Relaxed structures: Fm-3m TiC(100) on Fm-3m Cu(100)

9 cells of TiC(100) on 13 of Cu(100), with [01-1] along [015]; the film is strained by −0.8% and −0.8% in the plane and +0.6% along its normal. The learned potential PET-MAD placed the film on the substrate, for up to three pairs of terminations. DFT then relaxed up to 6 Å on each side of the interface, with the rest of the substrate held and the rest of the film rigid, and the same atoms of each slab alone.

The interface (54 C, 91 Cu and 54 Ti atoms), relaxed in r2SCAN+rVV10:
199
Lattice="-7.5718 -5.0479 0 5.0479 -7.5718 0 0 0 38.4" pbc="T T F"
Cu -2.524 -10.097 7.463
Cu 0 -10.097 7.463
Cu -5.048 -7.573 7.463
Cu -2.524 -7.573 7.463
Cu 0 -7.573 7.463
Cu 2.524 -7.573 7.463
Cu -5.048 -5.049 7.463
Cu -2.524 -5.049 7.463
Cu 0 -5.049 7.463
Cu 2.524 -5.049 7.463
Cu -2.524 -2.525 7.463
Cu 0 -2.525 7.463
Cu 0 -0.001 7.463
Cu -1.263 -11.359 9.181
Cu -3.787 -8.835 9.181
Cu -1.263 -8.835 9.181
Cu 1.261 -8.835 9.181
Cu -6.31 -6.311 9.181
Cu -3.787 -6.311 9.181
Cu -1.263 -6.311 9.181
Cu 1.261 -6.311 9.181
Cu 3.785 -6.311 9.181
Cu -3.787 -3.787 9.181
Cu -1.263 -3.787 9.181
Cu 1.261 -3.787 9.181
Cu -1.263 -1.263 9.181
Cu -2.523 -10.095 10.958
Cu 0.001 -10.095 10.958
Cu -5.047 -7.571 10.958
Cu -2.523 -7.571 10.958
Cu 0.001 -7.571 10.958
Cu 2.525 -7.571 10.958
Cu -7.571 -5.047 10.958
Cu -5.047 -5.047 10.958
Cu -2.523 -5.047 10.958
Cu 0.001 -5.047 10.958
Cu 2.525 -5.047 10.958
Cu -2.523 -2.523 10.958
Cu 0.001 -2.523 10.958
Cu -1.262 -11.358 12.712
Cu -3.786 -8.834 12.712
Cu -1.262 -8.834 12.712
Cu 1.262 -8.834 12.712
Cu -6.31 -6.31 12.712
Cu -3.786 -6.31 12.712
Cu -1.262 -6.31 12.712
Cu 1.262 -6.31 12.712
Cu 3.786 -6.31 12.712
Cu -3.786 -3.786 12.712
Cu -1.262 -3.786 12.712
Cu 1.262 -3.786 12.712
Cu -1.262 -1.262 12.712
Cu -2.521 -10.104 14.478
Cu -0.022 -10.085 14.48
Cu -5.057 -7.593 14.478
Cu -2.53 -7.571 14.459
Cu 0.021 -7.582 14.479
Cu 2.521 -7.561 14.478
Cu 5.038 -7.574 14.477
Cu -0.001 -5.054 14.457
Cu -5.048 -5.041 14.457
Cu -2.524 -5.049 14.511
Cu 2.535 -5.046 14.478
Cu -2.519 -2.524 14.457
Cu 0.01 -2.502 14.479
Cu -1.287 -11.399 16.245
Cu -3.745 -8.855 16.247
Cu 1.297 -8.863 16.242
Cu -1.298 -8.801 16.244
Cu -1.22 -6.368 16.214
Cu -6.277 -6.275 16.24
Cu -3.844 -6.349 16.212
Cu 1.283 -6.268 16.246
Cu 1.233 -3.822 16.239
Cu -3.825 -3.729 16.209
Cu -1.208 -3.747 16.207
Cu -1.304 -1.237 16.244
Cu 3.789 -6.309 16.263
Cu -2.525 -5.048 17.683
Cu -0.111 -10.06 17.93
Cu -5.089 -7.683 17.943
Cu 0.119 -7.613 17.947
Cu 0.034 -2.423 17.922
Cu 2.481 -7.497 18.046
Cu 2.59 -4.997 18.048
Cu -2.475 -10.16 18.055
Cu -2.605 -7.467 18.118
Cu -0.106 -5.121 18.12
Cu -4.949 -4.963 18.119
Cu -2.449 -2.622 18.12
Cu -0.056 -0.062 18.053
C 3.771 -6.288 19.832
C -1.27 -9.667 19.972
C 1.242 -7.96 19.972
C 2.102 -3.758 19.97
C 0.395 -1.246 19.976
C -2.943 -7.136 20.101
C -0.428 -5.433 20.104
C -4.646 -4.621 20.102
C -2.131 -2.918 20.105
Ti -1.666 -11.729 20.202
Ti 0.847 -10.069 20.229
Ti -3.408 -9.204 20.2
Ti 3.382 -8.422 20.203
Ti -0.874 -7.553 20.231
Ti -5.066 -6.691 20.23
Ti 1.64 -5.898 20.201
Ti -2.538 -5.026 20.214
Ti -0.01 -3.363 20.229
C -1.704 -11.751 22.273
C 0.826 -10.067 22.285
Ti -1.28 -9.656 22.334
C -3.385 -9.241 22.273
C 3.357 -8.384 22.274
Ti 1.253 -7.969 22.334
C -0.853 -7.558 22.286
Ti -2.959 -7.132 22.323
C -5.069 -6.711 22.286
Ti 3.772 -6.288 22.347
C 1.677 -5.874 22.273
Ti -0.432 -5.448 22.323
C -2.538 -5.027 22.284
Ti -4.643 -4.605 22.323
Ti 2.092 -3.769 22.334
C -0.006 -3.342 22.285
Ti -2.116 -2.921 22.323
Ti 0.405 -1.236 22.334
C -1.277 -9.655 24.448
C 1.25 -7.97 24.448
C 3.772 -6.288 24.444
C 2.091 -3.766 24.448
C 0.406 -1.239 24.449
Ti -1.693 -11.757 24.477
Ti 0.829 -10.075 24.476
Ti -3.379 -9.23 24.477
Ti 3.352 -8.395 24.477
Ti -0.856 -7.549 24.476
C -2.959 -7.131 24.455
Ti -5.06 -6.708 24.476
Ti 1.666 -5.868 24.477
C -0.433 -5.447 24.455
Ti -2.537 -5.026 24.473
C -4.642 -4.605 24.455
Ti -0.015 -3.345 24.475
C -2.116 -2.921 24.455
C -1.696 -11.758 26.637
C 0.828 -10.075 26.637
Ti -1.276 -9.653 26.629
C -3.378 -9.234 26.637
C 3.352 -8.393 26.637
Ti 1.248 -7.97 26.629
C -0.854 -7.551 26.637
Ti -2.959 -7.129 26.629
C -5.061 -6.71 26.637
Ti 3.772 -6.288 26.629
C 1.67 -5.869 26.637
Ti -0.435 -5.446 26.629
C -2.537 -5.027 26.637
Ti -4.641 -4.605 26.629
Ti 2.089 -3.764 26.629
C -0.013 -3.345 26.637
Ti -2.117 -2.922 26.629
Ti 0.407 -1.24 26.629
Ti -1.697 -11.757 28.78
Ti 0.827 -10.074 28.78
C -1.276 -9.655 28.798
Ti -3.38 -9.233 28.78
Ti 3.351 -8.392 28.78
C 1.248 -7.972 28.798
Ti -0.856 -7.55 28.78
C -2.959 -7.131 28.798
Ti -5.062 -6.709 28.78
C 3.772 -6.289 28.798
Ti 1.668 -5.868 28.78
C -0.435 -5.448 28.798
Ti -2.539 -5.026 28.78
C -4.642 -4.607 28.798
C 2.089 -3.765 28.798
Ti -0.015 -3.344 28.78
C -2.118 -2.924 28.798
C 0.406 -1.242 28.798
Ti -1.276 -9.655 30.878
Ti 1.248 -7.972 30.878
Ti -2.959 -7.131 30.878
Ti 3.772 -6.29 30.878
Ti -0.435 -5.448 30.878
Ti -4.641 -4.607 30.878
Ti 2.089 -3.766 30.878
Ti -2.117 -2.924 30.878
Ti 0.407 -1.242 30.878
C -1.697 -11.757 30.982
C 0.827 -10.075 30.982
C -3.38 -9.233 30.982
C 3.351 -8.392 30.982
C -0.856 -7.551 30.982
C -5.062 -6.709 30.982
C 1.668 -5.868 30.982
C -2.538 -5.027 30.982
C -0.014 -3.344 30.982

The strained slab of Fm-3m TiC(100) alone (54 C and 54 Ti atoms), relaxed in r2SCAN+rVV10:
108
Lattice="-7.5718 -5.0479 0 5.0479 -7.5718 0 0 0 24" pbc="T T F"
C -1.276 -9.653 6.561
C 1.249 -7.971 6.561
C -2.958 -7.13 6.561
C 3.772 -6.288 6.561
C -0.434 -5.447 6.561
C -4.641 -4.606 6.561
C 2.09 -3.764 6.561
C -2.117 -2.923 6.561
C 0.407 -1.24 6.561
Ti -1.696 -11.757 6.653
Ti 0.828 -10.074 6.653
Ti -3.378 -9.233 6.653
Ti 3.352 -8.392 6.653
Ti -0.854 -7.55 6.653
Ti -5.061 -6.709 6.653
Ti 1.67 -5.868 6.653
Ti -2.537 -5.027 6.653
Ti -0.013 -3.344 6.653
C -1.696 -11.757 8.742
C 0.828 -10.074 8.742
C -3.378 -9.233 8.742
C 3.352 -8.392 8.742
C -0.855 -7.55 8.742
C -5.061 -6.709 8.742
C 1.669 -5.868 8.742
C -2.537 -5.026 8.742
C -0.013 -3.344 8.742
Ti -1.275 -9.653 8.762
Ti 1.249 -7.971 8.762
Ti -2.958 -7.13 8.762
Ti 3.772 -6.288 8.762
Ti -0.434 -5.447 8.762
Ti -4.641 -4.606 8.762
Ti 2.09 -3.764 8.762
Ti -2.117 -2.923 8.762
Ti 0.407 -1.24 8.762
Ti -1.696 -11.757 10.921
Ti 0.828 -10.074 10.921
C -1.275 -9.653 10.91
Ti -3.378 -9.233 10.921
Ti 3.352 -8.392 10.921
C 1.249 -7.971 10.91
Ti -0.855 -7.55 10.921
C -2.958 -7.13 10.91
Ti -5.061 -6.709 10.921
C 3.773 -6.288 10.91
Ti 1.67 -5.868 10.921
C -0.434 -5.447 10.91
Ti -2.537 -5.026 10.921
C -4.64 -4.606 10.91
C 2.09 -3.764 10.91
Ti -0.013 -3.344 10.921
C -2.116 -2.923 10.91
C 0.407 -1.24 10.91
C -1.695 -11.758 13.091
C 0.829 -10.075 13.091
Ti -1.276 -9.653 13.083
C -3.377 -9.234 13.091
C 3.353 -8.392 13.091
Ti 1.249 -7.97 13.083
C -0.854 -7.551 13.091
Ti -2.958 -7.129 13.083
C -5.06 -6.71 13.091
Ti 3.772 -6.288 13.083
C 1.67 -5.868 13.091
Ti -0.434 -5.446 13.083
C -2.536 -5.027 13.091
Ti -4.641 -4.605 13.083
Ti 2.09 -3.764 13.083
C -0.012 -3.345 13.091
Ti -2.117 -2.922 13.083
Ti 0.407 -1.24 13.083
Ti -1.697 -11.757 15.235
Ti 0.827 -10.074 15.235
Ti -3.379 -9.233 15.235
Ti 3.351 -8.391 15.235
Ti -0.855 -7.55 15.235
Ti -5.062 -6.709 15.235
Ti 1.669 -5.867 15.235
Ti -2.538 -5.026 15.235
Ti -0.014 -3.344 15.235
C -1.276 -9.654 15.253
C 1.248 -7.972 15.253
C -2.958 -7.131 15.253
C 3.772 -6.289 15.253
C -0.434 -5.448 15.253
C -4.641 -4.607 15.253
C 2.09 -3.765 15.253
C -2.117 -2.924 15.253
C 0.407 -1.241 15.253
Ti -1.275 -9.655 17.333
Ti 1.249 -7.972 17.333
Ti -2.958 -7.131 17.333
Ti 3.772 -6.29 17.333
Ti -0.434 -5.448 17.333
Ti -4.641 -4.607 17.333
Ti 2.09 -3.766 17.333
Ti -2.117 -2.924 17.333
Ti 0.407 -1.242 17.333
C -1.696 -11.757 17.437
C 0.828 -10.074 17.437
C -3.379 -9.233 17.437
C 3.352 -8.392 17.437
C -0.855 -7.551 17.437
C -5.061 -6.709 17.437
C 1.669 -5.868 17.437
C -2.537 -5.027 17.437
C -0.014 -3.344 17.437
